Relaxed structures: Fm-3m Au(111) on R-3c AlF3(10-11)

6 cells of Au(111) on 2 of AlF3(10-11), with [1-21] along [01-1-1]; the film is strained by +0.5% and −4.8% in the plane and +2.8% along its normal. The learned potential PET-MAD placed the film on the substrate, for up to three pairs of terminations. DFT then relaxed up to 6 Å on each side of the interface, with the rest of the substrate held and the rest of the film rigid, and the same atoms of each slab alone.

The interface (Al20Au30F60), relaxed in r2SCAN+rVV10:
110
Lattice="-2.3976 4.3842 0 -7.1927 -4.3842 0 0 0 46.08" pbc="T T F"
F -0.258 0.2 6.583
F -4.741 0.969 6.672
F -2.261 1.259 7.862
Al -0.448 0.777 8.099
Al -4.095 0.771 8.153
F -7.07 -2.062 8.678
F -3.382 -0.694 8.711
F -8.365 0.071 8.679
F -5.738 0.097 9.118
F -4.139 2.031 9.312
F -1.022 -0.006 9.579
Al -7.223 -0.689 9.847
Al -2.388 -0.946 10.215
F -8.625 -1.727 10.632
F -3.782 -1.838 10.733
F -7.65 0.573 11.037
F -2.916 0.543 11.069
F -6.187 -1.498 11.188
F -3.843 2.887 11.584
Al -4.828 -2.394 12.041
Al -2.367 1.993 12.044
F -5.752 1.086 12.636
F -0.957 1.087 12.636
F -4.311 -0.973 13.034
F -1.913 3.411 13.034
F -5.752 -3.033 13.432
F -3.354 1.351 13.432
Al -7.193 -3.933 14.019
Al -4.795 0.451 14.019
F -1.441 -0.45 14.606
F -6.236 -0.45 14.606
F -7.677 -2.51 15.004
F -5.28 1.875 15.004
F -8.634 -0.185 15.402
F -3.839 -0.185 15.402
Al -7.193 -1.086 15.989
Al -2.398 -1.086 15.989
F -5.752 -1.986 16.576
F -3.354 2.398 16.576
F -6.708 0.338 16.974
F -1.913 0.338 16.974
F -8.149 -1.722 17.372
F -3.354 -1.722 17.372
Al -4.795 -2.622 17.959
Al -2.398 1.762 17.959
F -6.236 -3.523 18.546
F -3.839 0.861 18.546
F -5.28 -1.199 18.944
F -2.882 3.186 18.944
F -6.236 1.126 19.342
F -1.441 1.126 19.342
Al -7.193 -4.159 19.929
Al -4.795 0.225 19.929
F -8.149 -0.675 20.516
F -3.354 -0.675 20.516
F -6.708 -2.735 20.914
F -4.311 1.649 20.914
F -5.743 -0.415 21.317
F -0.965 -0.404 21.317
Al -7.187 -1.316 21.891
Al -2.403 -1.307 21.919
F -1.461 2.199 22.431
F -3.847 -2.191 22.554
F -7.679 0.114 22.844
F -2.906 0.125 22.9
F -6.237 -1.937 23.306
F -3.828 2.437 23.299
Al -4.845 -2.911 23.9
Al -2.345 1.579 23.857
F -0.899 0.645 24.289
F -5.707 0.607 24.401
F -1.82 2.938 24.87
F -4.329 -1.542 25.006
F -8.12 0.75 25.236
F -3.248 0.882 25.285
Al -4.664 0.017 25.651
Al -0.177 -0.033 25.778
F -3.861 3.339 26.213
F -7.497 -3.171 26.876
F -5.488 0.079 27.041
Au -8.292 0.033 29.616
Au -3.495 0.044 29.615
Au -1.115 1.507 29.614
Au -3.498 2.963 29.579
Au -5.899 -1.434 29.666
Au -5.902 1.524 29.656
Au -5.131 -2.925 32.083
Au -7.532 -1.458 32.076
Au -2.729 -1.448 32.075
Au -5.126 0.008 32.08
Au -0.341 0.008 32.062
Au -2.736 1.474 32.068
Au -6.733 -2.965 34.486
Au -4.336 -1.503 34.486
Au -6.733 -0.042 34.486
Au -1.938 -0.042 34.486
Au -4.335 1.42 34.486
Au -1.938 2.881 34.486
Au -5.936 -1.497 36.93
Au -8.333 -0.036 36.93
Au -3.538 -0.036 36.93
Au -5.936 1.425 36.93
Au -1.14 1.425 36.93
Au -3.538 2.887 36.93
Au -5.146 -2.96 39.44
Au -7.544 -1.498 39.44
Au -2.749 -1.498 39.44
Au -5.146 -0.037 39.44
Au -0.351 -0.037 39.44
Au -2.749 1.425 39.44

The strained slab of Fm-3m Au(111) alone (Au30), relaxed in r2SCAN+rVV10:
30
Lattice="-2.3976 4.3842 0 -7.1927 -4.3842 0 0 0 23.04" pbc="T T F"
Au -5.919 -1.385 6.66
Au -8.317 0.077 6.66
Au -3.522 0.077 6.659
Au -5.919 1.538 6.659
Au -1.124 1.538 6.659
Au -3.522 2.999 6.659
Au -5.15 -2.862 9.112
Au -7.547 -1.401 9.112
Au -2.752 -1.401 9.112
Au -5.15 0.061 9.113
Au -0.355 0.061 9.112
Au -2.752 1.522 9.112
Au -6.744 -2.886 11.523
Au -4.346 -1.424 11.523
Au -6.744 0.037 11.523
Au -1.949 0.037 11.523
Au -4.346 1.499 11.523
Au -1.948 2.96 11.523
Au -5.946 -1.418 13.968
Au -8.344 0.043 13.968
Au -3.549 0.043 13.968
Au -5.946 1.504 13.968
Au -1.151 1.504 13.968
Au -3.549 2.966 13.968
Au -5.157 -2.881 16.478
Au -7.555 -1.419 16.478
Au -2.76 -1.419 16.478
Au -5.157 0.042 16.478
Au -0.362 0.042 16.478
Au -2.76 1.503 16.478
